Relaxed crystal structures

Cs8Mg4MoO4(SeO4)7·24H2O (P1), relaxed in r2SCAN:
{"group": "P1", "cell": {"a": 9.929, "b": 14.538, "c": 12.886, "alpha": 108.47, "beta": 112.26, "gamma": 99.8}, "sites": [["Cs", "1a", 0.9161, 0.8513, 0.2829], ["Cs", "1a", 0.5909, 0.1475, 0.2202], ["Cs", "1a", 0.9302, 0.3525, 0.0668], ["Cs", "1a", 0.5662, 0.6521, 0.4338], ["Cs", "1a", 0.416, 0.8527, 0.7846], ["Cs", "1a", 0.0847, 0.1503, 0.7192], ["Cs", "1a", 0.432, 0.3495, 0.5677], ["Cs", "1a", 0.0652, 0.6488, 0.9329], ["Mg", "1a", -0.0019, -0.0021, 0.0002], ["Mg", "1a", 0.0002, 0.5026, 0.502], ["Mg", "1a", 0.5005, 0.001, 0.5023], ["Mg", "1a", 0.5003, 0.5006, -0.0005], ["H", "1a", 0.4905, 0.3206, 0.8413], ["H", "1a", 0.0098, 0.6821, 0.6608], ["H", "1a", 0.3302, 0.8215, 0.4814], ["H", "1a", 0.1585, 0.176, 0.0103], ["H", "1a", 0.6238, 0.4062, 0.8555], ["H", "1a", 0.8758, 0.5959, 0.6449], ["H", "1a", 0.2825, 0.9081, 0.5517], ["H", "1a", 0.215, 0.0904, 0.9492], ["H", "1a", 0.5986, 0.8736, 0.3677], ["H", "1a", 0.9053, 0.1283, 0.1365], ["H", "1a", 0.7711, 0.3765, 0.5067], ["H", "1a", 0.7255, 0.6275, 0.9922], ["H", "1a", 0.7136, 0.9076, 0.5093], ["H", "1a", 0.7892, 0.0949, 0.9954], ["H", "1a", 0.6971, 0.4129, 0.3994], ["H", "1a", 0.8064, 0.5946, 0.1006], ["H", "1a", 0.6021, 0.4493, 0.1913], ["H", "1a", 0.9166, 0.562, 0.3162], ["H", "1a", 0.852, 0.941, 0.7561], ["H", "1a", 0.647, 0.0604, 0.748], ["H", "1a", 0.6022, 0.3667, 0.0801], ["H", "1a", 0.9012, 0.6386, 0.4229], ["H", "1a", 0.2665, 0.8654, 0.2884], ["H", "1a", 0.2404, 0.1278, 0.2157], ["H", "1a", 0.9885, 0.3233, 0.3425], ["H", "1a", 0.51, 0.6804, 0.1596], ["H", "1a", 0.8275, 0.8186, 0.9782], ["H", "1a", 0.6688, 0.1808, 0.5219], ["H", "1a", 0.1204, 0.4111, 0.3581], ["H", "1a", 0.3772, 0.594, 0.1443], ["H", "1a", 0.7798, 0.9048, 0.0495], ["H", "1a", 0.7183, 0.0947, 0.453], ["H", "1a", 0.0974, 0.8716, 0.8659], ["H", "1a", 0.4022, 0.1281, 0.6368], ["H", "1a", 0.2678, 0.3679, -0.0024], ["H", "1a", 0.226, 0.6285, 0.4957], ["H", "1a", 0.211, 0.9049, 0.0076], ["H", "1a", 0.2877, 0.0945, 0.4953], ["H", "1a", 0.1944, 0.4072, 0.8944], ["H", "1a", 0.3062, 0.5941, 0.6027], ["H", "1a", 0.0861, 0.4423, 0.6863], ["H", "1a", 0.4122, 0.559, 0.8134], ["H", "1a", 0.3539, 0.9425, 0.257], ["H", "1a", 0.1435, 0.0546, 0.2452], ["H", "1a", 0.1001, 0.3663, 0.5788], ["H", "1a", 0.3997, 0.6359, 0.9217], ["H", "1a", 0.7618, 0.8634, 0.7857], ["H", "1a", 0.735, 0.1361, 0.715], ["Mo", "1a", 0.3543, 0.354, 0.2515], ["Se", "1a", 0.1445, 0.6458, 0.2459], ["Se", "1a", 0.9972, 0.8573, 0.5997], ["Se", "1a", 0.5027, 0.1458, 0.9043], ["Se", "1a", 0.8561, 0.3561, 0.7554], ["Se", "1a", 0.6406, 0.6437, 0.7422], ["Se", "1a", 0.4967, 0.8553, 0.0996], ["Se", "1a", 0.004, 0.1458, 0.4032], ["O", "1a", 0.8649, 0.8922, 0.0324], ["O", "1a", 0.6329, 0.1068, 0.4698], ["O", "1a", 0.0213, 0.3966, 0.3611], ["O", "1a", 0.4743, 0.6066, 0.1392], ["O", "1a", 0.2342, 0.3095, 0.0901], ["O", "1a", 0.253, 0.6878, 0.3966], ["O", "1a", 0.0669, 0.8157, 0.7081], ["O", "1a", 0.4337, 0.1867, 0.7951], ["O", "1a", 0.607, 0.8953, 0.4506], ["O", "1a", 0.8954, 0.1057, 0.0531], ["O", "1a", 0.7881, 0.3979, 0.4467], ["O", "1a", 0.7122, 0.6065, 0.0537], ["O", "1a", 0.7879, 0.428, 0.8353], ["O", "1a", 0.7091, 0.5727, 0.6617], ["O", "1a", 0.1373, 0.9287, 0.5921], ["O", "1a", 0.3625, 0.0731, 0.9105], ["O", "1a", 0.6115, 0.4395, 0.1158], ["O", "1a", 0.8974, 0.5671, 0.3867], ["O", "1a", 0.8282, 0.9351, 0.8214], ["O", "1a", 0.6693, 0.0645, 0.6815], ["O", "1a", 0.5423, 0.4325, 0.2977], ["O", "1a", 0.9675, 0.5768, 0.2049], ["O", "1a", 0.891, 0.9273, 0.6308], ["O", "1a", 0.6113, 0.077, 0.8751], ["O", "1a", 0.371, 0.2485, 0.2887], ["O", "1a", 0.1339, 0.7444, 0.2102], ["O", "1a", 0.8854, 0.7585, 0.4657], ["O", "1a", 0.6117, 0.245, 0.0384], ["O", "1a", 0.3678, 0.8953, 0.5351], ["O", "1a", 0.1279, 0.1013, 0.964], ["O", "1a", 0.5264, 0.3941, 0.8602], ["O", "1a", 0.974, 0.6085, 0.6413], ["O", "1a", 0.7449, 0.3152, 0.6053], ["O", "1a", 0.7522, 0.6847, 0.8922], ["O", "1a", 0.5661, 0.8144, 0.2088], ["O", "1a", 0.938, 0.1874, 0.2942], ["O", "1a", 0.1045, 0.8919, 0.9484], ["O", "1a", 0.3941, 0.1068, 0.554], ["O", "1a", 0.2881, 0.3951, 0.9423], ["O", "1a", 0.2127, 0.6076, 0.5572], ["O", "1a", 0.2765, 0.4261, 0.3369], ["O", "1a", 0.2151, 0.5731, 0.1691], ["O", "1a", 0.6374, 0.9265, 0.0922], ["O", "1a", 0.8613, 0.075, 0.4087], ["O", "1a", 0.1058, 0.438, 0.6162], ["O", "1a", 0.3943, 0.5641, 0.8845], ["O", "1a", 0.3318, 0.9372, 0.3233], ["O", "1a", 0.1667, 0.0581, 0.1789], ["O", "1a", 0.032, 0.4257, 0.7947], ["O", "1a", 0.4652, 0.5733, 0.703], ["O", "1a", 0.3905, 0.9257, 0.1298], ["O", "1a", 0.1102, 0.075, 0.3741], ["O", "1a", 0.8682, 0.2569, 0.7895], ["O", "1a", 0.6269, 0.7431, 0.7086], ["O", "1a", 0.3855, 0.7562, 0.9658], ["O", "1a", 0.1142, 0.2447, 0.5373]]}

Cs8Mg3Cd(SeO4)8·24H2O (P-1), relaxed in r2SCAN:
{"group": "P-1", "cell": {"a": 9.9, "b": 12.928, "c": 14.582, "alpha": 108.34, "beta": 99.8, "gamma": 112.14}, "sites": [["Cs", "2i", 0.0674, 0.9323, 0.6467], ["Cs", "2i", 0.086, 0.7194, 0.1521], ["Cs", "2i", 0.4195, 0.7861, 0.854], ["Cs", "2i", 0.432, 0.5692, 0.3537], ["Mg", "1a", 0, 0, 0], ["Mg", "1e", 0.5, 0.5, 0], ["Mg", "1f", 0.5, 0, 0.5], ["Cd", "1g", 0, 0.5, 0.5], ["H", "2i", 0.0065, 0.6672, 0.6893], ["H", "2i", 0.0953, 0.6899, 0.4331], ["H", "2i", 0.1003, 0.867, 0.8747], ["H", "2i", 0.1055, 0.5805, 0.3562], ["H", "2i", 0.1268, 0.3453, 0.3969], ["H", "2i", 0.1452, 0.2435, 0.0565], ["H", "2i", 0.1686, 0.021, 0.1796], ["H", "2i", 0.193, 0.9005, 0.4063], ["H", "2i", 0.2127, 0.0075, 0.9055], ["H", "2i", 0.2169, 0.9496, 0.0944], ["H", "2i", 0.2332, 0.2133, 0.1345], ["H", "2i", 0.2391, 0.4942, 0.636], ["H", "2i", 0.2663, 0.2864, 0.865], ["H", "2i", 0.2747, 0.0083, 0.3733], ["H", "2i", 0.2827, 0.5501, 0.9069], ["H", "2i", 0.285, 0.4907, 0.0917], ["H", "2i", 0.3194, 0.6047, 0.6047], ["H", "2i", 0.3314, 0.4791, 0.8213], ["H", "2i", 0.356, 0.2558, 0.9412], ["H", "2i", 0.377, 0.1438, 0.5933], ["H", "2i", 0.3994, 0.6319, 0.127], ["H", "2i", 0.4014, 0.9235, 0.6362], ["H", "2i", 0.4092, 0.8144, 0.5582], ["H", "2i", 0.4894, 0.8404, 0.3207], ["Se", "2i", 0.0001, 0.6014, 0.8615], ["Se", "2i", 0.1444, 0.2419, 0.646], ["Se", "2i", 0.3577, 0.2555, 0.3543], ["Se", "2i", 0.4981, 0.0996, 0.8543], ["O", "2i", 0.0259, 0.3456, 0.3827], ["O", "2i", 0.0318, 0.7947, 0.4218], ["O", "2i", 0.0698, 0.7097, 0.8202], ["O", "2i", 0.1055, 0.3674, 0.0681], ["O", "2i", 0.1071, 0.9489, 0.8947], ["O", "2i", 0.113, 0.5313, 0.2368], ["O", "2i", 0.124, 0.6242, 0.4295], ["O", "2i", 0.1323, 0.2068, 0.7444], ["O", "2i", 0.132, 0.9677, 0.1063], ["O", "2i", 0.1402, 0.5921, 0.9313], ["O", "2i", 0.1684, 0.1783, 0.0628], ["O", "2i", 0.2104, 0.1618, 0.5725], ["O", "2i", 0.229, 0.5606, 0.6218], ["O", "2i", 0.2465, 0.1063, 0.3139], ["O", "2i", 0.2576, 0.391, 0.6877], ["O", "2i", 0.2883, 0.9478, 0.3955], ["O", "2i", 0.2922, 0.3355, 0.4286], ["O", "2i", 0.3325, 0.3214, 0.9363], ["O", "2i", 0.3599, 0.9062, 0.0742], ["O", "2i", 0.3664, 0.2906, 0.2556], ["O", "2i", 0.3682, 0.5332, 0.8944], ["O", "2i", 0.3886, 0.9661, 0.7562], ["O", "2i", 0.3904, 0.1286, 0.9238], ["O", "2i", 0.3918, 0.5497, 0.1051], ["O", "2i", 0.3935, 0.8863, 0.5641], ["O", "2i", 0.4345, 0.792, 0.1873], ["O", "2i", 0.4651, 0.7059, 0.5786], ["O", "2i", 0.4751, 0.1396, 0.6059]]}

Cs8CaMg3(SeO4)8·24H2O (P-1), relaxed in r2SCAN:
{"group": "P-1", "cell": {"a": 9.933, "b": 12.955, "c": 14.611, "alpha": 107.99, "beta": 99.95, "gamma": 112.46}, "sites": [["Cs", "2i", 0.0639, 0.9309, 0.6451], ["Cs", "2i", 0.0805, 0.7164, 0.1457], ["Cs", "2i", 0.4225, 0.7855, 0.8545], ["Cs", "2i", 0.4336, 0.5671, 0.3458], ["Ca", "1a", 0, 0, 0], ["Mg", "1e", 0.5, 0.5, 0], ["Mg", "1f", 0.5, 0, 0.5], ["Mg", "1g", 0, 0.5, 0.5], ["H", "2i", 0.0074, 0.6551, 0.6773], ["H", "2i", 0.0839, 0.6859, 0.4412], ["H", "2i", 0.099, 0.5808, 0.3655], ["H", "2i", 0.1066, 0.8543, 0.8615], ["H", "2i", 0.1265, 0.3592, 0.408], ["H", "2i", 0.1673, 0.2663, 0.0737], ["H", "2i", 0.1939, 0.0274, 0.1947], ["H", "2i", 0.1935, 0.8977, 0.4051], ["H", "2i", 0.2193, 0.9959, 0.8929], ["H", "2i", 0.2271, 0.4961, 0.6271], ["H", "2i", 0.2382, 0.9525, 0.108], ["H", "2i", 0.2551, 0.2322, 0.1486], ["H", "2i", 0.2647, 0.2878, 0.8641], ["H", "2i", 0.2763, 0.0087, 0.3757], ["H", "2i", 0.2851, 0.5494, 0.9057], ["H", "2i", 0.2857, 0.4954, 0.0929], ["H", "2i", 0.3056, 0.6013, 0.5907], ["H", "2i", 0.3332, 0.4803, 0.8204], ["H", "2i", 0.3506, 0.2568, 0.9418], ["H", "2i", 0.3768, 0.1439, 0.593], ["H", "2i", 0.4011, 0.9206, 0.6346], ["H", "2i", 0.403, 0.6353, 0.1267], ["H", "2i", 0.4098, 0.8125, 0.5561], ["H", "2i", 0.4897, 0.8414, 0.322], ["Se", "2i", 0.0015, 0.4082, 0.1476], ["Se", "2i", 0.1435, 0.2452, 0.6464], ["Se", "2i", 0.3659, 0.2629, 0.3646], ["Se", "2i", 0.4963, 0.1008, 0.8533], ["O", "2i", 0.0287, 0.3631, 0.3955], ["O", "2i", 0.0331, 0.7958, 0.4236], ["O", "2i", 0.0692, 0.6987, 0.8098], ["O", "2i", 0.1029, 0.6159, 0.4364], ["O", "2i", 0.1088, 0.3774, 0.0793], ["O", "2i", 0.1127, 0.5414, 0.2451], ["O", "2i", 0.1133, 0.936, 0.8805], ["O", "2i", 0.1312, 0.2094, 0.7445], ["O", "2i", 0.1381, 0.5856, 0.9254], ["O", "2i", 0.1556, 0.9729, 0.1217], ["O", "2i", 0.1937, 0.2016, 0.0768], ["O", "2i", 0.2129, 0.5563, 0.6051], ["O", "2i", 0.2144, 0.1686, 0.5756], ["O", "2i", 0.2522, 0.3948, 0.6873], ["O", "2i", 0.2537, 0.1138, 0.3237], ["O", "2i", 0.2886, 0.9458, 0.3944], ["O", "2i", 0.2943, 0.3417, 0.4322], ["O", "2i", 0.3286, 0.3223, 0.9359], ["O", "2i", 0.3625, 0.9029, 0.0725], ["O", "2i", 0.3712, 0.5339, 0.8934], ["O", "2i", 0.3848, 0.2976, 0.2666], ["O", "2i", 0.3867, 0.1283, 0.9207], ["O", "2i", 0.3895, 0.9668, 0.756], ["O", "2i", 0.3922, 0.5522, 0.1033], ["O", "2i", 0.3938, 0.8844, 0.5631], ["O", "2i", 0.4345, 0.7909, 0.1882], ["O", "2i", 0.46, 0.6989, 0.5638], ["O", "2i", 0.4731, 0.1376, 0.6047]]}

Cs7RbMg4(SeO4)8·24H2O (P1), relaxed in r2SCAN:
{"group": "P1", "cell": {"a": 9.879, "b": 14.445, "c": 12.852, "alpha": 108.33, "beta": 112.16, "gamma": 99.82}, "sites": [["Rb", "1a", 0.9102, 0.8536, 0.2835], ["Cs", "1a", 0.5826, 0.1502, 0.218], ["Cs", "1a", 0.9342, 0.3513, 0.069], ["Cs", "1a", 0.5645, 0.6509, 0.4313], ["Cs", "1a", 0.4161, 0.8501, 0.7809], ["Cs", "1a", 0.0839, 0.1492, 0.7184], ["Cs", "1a", 0.4324, 0.3499, 0.5694], ["Cs", "1a", 0.0685, 0.651, 0.9351], ["Mg", "1a", 0.0021, -0.0015, 0.0003], ["Mg", "1a", -0.0008, 0.4986, 0.5003], ["Mg", "1a", 0.4993, 0.0001, 0.4993], ["Mg", "1a", 0.5009, 0.5013, 0.002], ["H", "1a", 0.4927, 0.3212, 0.8429], ["H", "1a", 0.0106, 0.6794, 0.6579], ["H", "1a", 0.329, 0.8208, 0.4796], ["H", "1a", 0.1703, 0.1798, 0.0214], ["H", "1a", 0.627, 0.4078, 0.8584], ["H", "1a", 0.8777, 0.5937, 0.6455], ["H", "1a", 0.2814, 0.9084, 0.5492], ["H", "1a", 0.2189, 0.0936, 0.9501], ["H", "1a", 0.6003, 0.8736, 0.3648], ["H", "1a", 0.901, 0.1248, 0.1341], ["H", "1a", 0.7736, 0.3727, 0.5092], ["H", "1a", 0.7265, 0.63, 0.9967], ["H", "1a", 0.7125, 0.9065, 0.5065], ["H", "1a", 0.7879, 0.0922, 0.9925], ["H", "1a", 0.6927, 0.4065, 0.401], ["H", "1a", 0.8061, 0.597, 0.1057], ["H", "1a", 0.5883, 0.4421, 0.1885], ["H", "1a", 0.909, 0.5571, 0.3138], ["H", "1a", 0.855, 0.9406, 0.7551], ["H", "1a", 0.6457, 0.0581, 0.7443], ["H", "1a", 0.6004, 0.365, 0.0799], ["H", "1a", 0.8981, 0.6358, 0.4213], ["H", "1a", 0.2574, 0.8673, 0.2862], ["H", "1a", 0.235, 0.1347, 0.2152], ["H", "1a", 0.9883, 0.3172, 0.3401], ["H", "1a", 0.5143, 0.6819, 0.161], ["H", "1a", 0.8339, 0.8183, 0.9814], ["H", "1a", 0.6703, 0.1808, 0.5215], ["H", "1a", 0.1213, 0.4045, 0.3551], ["H", "1a", 0.3756, 0.5983, 0.1447], ["H", "1a", 0.7876, 0.906, 0.0525], ["H", "1a", 0.7167, 0.0933, 0.4493], ["H", "1a", 0.1023, 0.8728, 0.8636], ["H", "1a", 0.3985, 0.1269, 0.633], ["H", "1a", 0.2751, 0.3727, 0.0081], ["H", "1a", 0.2238, 0.6262, 0.4919], ["H", "1a", 0.2172, 0.9057, 0.0051], ["H", "1a", 0.2832, 0.0907, 0.4909], ["H", "1a", 0.1944, 0.4066, 0.8999], ["H", "1a", 0.3063, 0.5923, 0.5998], ["H", "1a", 0.0887, 0.4388, 0.686], ["H", "1a", 0.4123, 0.5576, 0.8135], ["H", "1a", 0.354, 0.94, 0.2539], ["H", "1a", 0.1476, 0.0541, 0.2439], ["H", "1a", 0.0977, 0.3603, 0.5763], ["H", "1a", 0.4009, 0.6358, 0.9217], ["H", "1a", 0.7658, 0.8631, 0.786], ["H", "1a", 0.7354, 0.1354, 0.7136], ["Se", "1a", 0.3562, 0.3562, 0.2576], ["Se", "1a", 0.1359, 0.6487, 0.2449], ["Se", "1a", 0.9959, 0.8564, 0.5932], ["Se", "1a", 0.5026, 0.1442, 0.901], ["Se", "1a", 0.8587, 0.3565, 0.7586], ["Se", "1a", 0.6427, 0.6435, 0.7428], ["Se", "1a", 0.5033, 0.8567, 0.0989], ["Se", "1a", -0.0017, 0.1382, 0.3982], ["O", "1a", 0.8737, 0.8921, 0.0368], ["O", "1a", 0.6316, 0.1069, 0.4667], ["O", "1a", 0.0234, 0.3912, 0.3598], ["O", "1a", 0.4738, 0.608, 0.1406], ["O", "1a", 0.2476, 0.3142, 0.1068], ["O", "1a", 0.2494, 0.6871, 0.3942], ["O", "1a", 0.0667, 0.8133, 0.7007], ["O", "1a", 0.4341, 0.1865, 0.7924], ["O", "1a", 0.6059, 0.894, 0.4469], ["O", "1a", 0.8942, 0.104, 0.0516], ["O", "1a", 0.787, 0.3937, 0.4473], ["O", "1a", 0.7124, 0.6102, 0.0589], ["O", "1a", 0.7912, 0.4298, 0.8386], ["O", "1a", 0.7113, 0.5708, 0.6631], ["O", "1a", 0.1351, 0.9308, 0.5865], ["O", "1a", 0.3609, 0.0715, 0.907], ["O", "1a", 0.6071, 0.4374, 0.1177], ["O", "1a", 0.892, 0.5634, 0.3858], ["O", "1a", 0.8327, 0.9351, 0.8215], ["O", "1a", 0.669, 0.0634, 0.6783], ["O", "1a", 0.5337, 0.4254, 0.298], ["O", "1a", 0.9622, 0.5733, 0.2043], ["O", "1a", 0.888, 0.9249, 0.6265], ["O", "1a", 0.6104, 0.0743, 0.8711], ["O", "1a", 0.3663, 0.257, 0.2936], ["O", "1a", 0.1148, 0.7497, 0.215], ["O", "1a", 0.8856, 0.7585, 0.4576], ["O", "1a", 0.6126, 0.2433, 0.0353], ["O", "1a", 0.3679, 0.8949, 0.534], ["O", "1a", 0.1333, 0.1058, 0.9675], ["O", "1a", 0.5293, 0.3954, 0.8636], ["O", "1a", 0.976, 0.606, 0.6411], ["O", "1a", 0.7472, 0.315, 0.6083], ["O", "1a", 0.7532, 0.6846, 0.893], ["O", "1a", 0.5772, 0.8161, 0.2084], ["O", "1a", 0.9312, 0.1816, 0.2905], ["O", "1a", 0.1104, 0.8933, 0.9464], ["O", "1a", 0.3909, 0.1058, 0.5502], ["O", "1a", 0.2892, 0.3948, 0.9472], ["O", "1a", 0.2109, 0.6036, 0.5528], ["O", "1a", 0.2853, 0.4295, 0.3343], ["O", "1a", 0.2079, 0.5828, 0.1624], ["O", "1a", 0.6416, 0.9294, 0.0896], ["O", "1a", 0.8559, 0.0673, 0.4053], ["O", "1a", 0.1059, 0.4329, 0.6142], ["O", "1a", 0.3933, 0.5631, 0.8844], ["O", "1a", 0.3303, 0.9371, 0.3205], ["O", "1a", 0.1715, 0.0618, 0.1791], ["O", "1a", 0.0356, 0.4254, 0.797], ["O", "1a", 0.4656, 0.5744, 0.7034], ["O", "1a", 0.3945, 0.9254, 0.1297], ["O", "1a", 0.1022, 0.0655, 0.3668], ["O", "1a", 0.8698, 0.2568, 0.7933], ["O", "1a", 0.6313, 0.7432, 0.708], ["O", "1a", 0.3914, 0.7569, 0.9656], ["O", "1a", 0.1108, 0.2373, 0.5322]]}
